Relaxed structures: Cd2Al3GaTe8

In Cd2Al3GaTe8, every Te atom was replaced by S or Se. Each began in the structure of Cd2Al3GaTe8, and the atoms and the lattice relaxed within its symmetry.

Cd2Al3GaTe8 (C2), relaxed in HSE06 (VASP):
{"group": "C2", "cell": {"a": 8.818, "b": 11.864, "c": 8.817, "beta": 90.0}, "sites": [["Al", "2a", 0, 0.0001, 0], ["Al", "4c", 0.2499, 0.75, 0.2501], ["Cd", "4c", 0.2499, 0.75, 0.7498], ["Ga", "2b", 0, 0.4998, 0.5], ["Te", "4c", 0.0149, 0.6135, 0.2427], ["Te", "4c", 0.0151, 0.1135, 0.7437], ["Te", "4c", 0.2426, 0.8865, 0.4851], ["Te", "4c", 0.2438, 0.3866, 0.9848]]}

Cd2Al3GaS8 (C2), relaxed in HSE06 (VASP):
{"group": "C2", "cell": {"a": 7.925, "b": 10.204, "c": 7.924, "beta": 90.0}, "sites": [["Al", "2a", 0, 0.0003, 0], ["Al", "4c", 0.2497, 0.75, 0.25], ["Cd", "4c", 0.2498, 0.25, 0.249], ["Ga", "2b", 0, 0.4997, 0.5], ["S", "4c", 0.0218, 0.6167, 0.2557], ["S", "4c", 0.0224, 0.1169, 0.7593], ["S", "4c", 0.2408, 0.8839, 0.0228], ["S", "4c", 0.2442, 0.3825, 0.5215]]}

Cd2Al3GaS8 (C2), relaxed in PBEsol (VASP):
{"group": "C2", "cell": {"a": 7.807, "b": 10.168, "c": 7.808, "beta": 90.0}, "sites": [["Al", "2b", 0, 0.4998, 0.5], ["Al", "4c", 0.2498, 0.75, 0.2497], ["Cd", "4c", 0.2499, 0.25, 0.2509], ["Ga", "2a", 0, 0.0003, 0], ["S", "4c", 0.0202, 0.8861, 0.2508], ["S", "4c", 0.0206, 0.3861, 0.7482], ["S", "4c", 0.2481, 0.6134, 0.4789], ["S", "4c", 0.2491, 0.6144, 0.0197]]}

Cd2Al3GaS8 (C2), relaxed in r2SCAN (VASP):
{"group": "C2", "cell": {"a": 7.913, "b": 10.169, "c": 7.913, "beta": 90.0}, "sites": [["Al", "2a", 0, 0.0003, 0], ["Al", "4c", 0.2498, 0.75, 0.25], ["Cd", "4c", 0.2498, 0.25, 0.2493], ["Ga", "2b", 0, 0.4997, 0.5], ["S", "4c", 0.0219, 0.616, 0.2544], ["S", "4c", 0.0224, 0.1162, 0.758], ["S", "4c", 0.242, 0.8844, 0.0227], ["S", "4c", 0.2456, 0.3834, 0.5217]]}

Cd2Al3GaSe8 (C2), relaxed in HSE06 (VASP):
{"group": "C2", "cell": {"a": 8.242, "b": 10.8, "c": 8.242, "beta": 90.01}, "sites": [["Al", "2a", 0, 0.0002, 0], ["Al", "4c", 0.2498, 0.75, 0.2499], ["Cd", "4c", 0.2499, 0.25, 0.2496], ["Ga", "2b", 0, 0.4998, 0.5], ["Se", "4c", 0.0193, 0.6141, 0.2483], ["Se", "4c", 0.0197, 0.1142, 0.7511], ["Se", "4c", 0.2483, 0.8853, 0.4808], ["Se", "4c", 0.2489, 0.8863, 0.0199]]}

Cd2Al3GaSe8 (C2), relaxed in PBEsol (VASP):
{"group": "C2", "cell": {"a": 8.115, "b": 10.764, "c": 8.118, "beta": 90.0}, "sites": [["Al", "2b", 0, 0.4998, 0.5], ["Al", "4c", 0.2498, 0.75, 0.2499], ["Cd", "4c", 0.2499, 0.75, 0.7497], ["Ga", "2a", 0, 0.0002, 0], ["Se", "4c", 0.0176, 0.8889, 0.2589], ["Se", "4c", 0.0179, 0.3888, 0.757], ["Se", "4c", 0.2408, 0.6115, 0.0173], ["Se", "4c", 0.243, 0.1109, 0.5181]]}

Cd2Al3GaSe8 (C2), relaxed in r2SCAN (VASP):
{"group": "C2", "cell": {"a": 8.231, "b": 10.778, "c": 8.232, "beta": 90.0}, "sites": [["Al", "2b", 0, 0.4997, 0.5], ["Al", "4c", 0.2497, 0.75, 0.25], ["Cd", "4c", 0.25, 0.25, 0.2502], ["Ga", "2a", 0, 0.0004, 0], ["Se", "4c", 0.0192, 0.8865, 0.2527], ["Se", "4c", 0.0197, 0.3862, 0.7499], ["Se", "4c", 0.247, 0.614, 0.0192], ["Se", "4c", 0.2498, 0.6133, 0.4802]]}
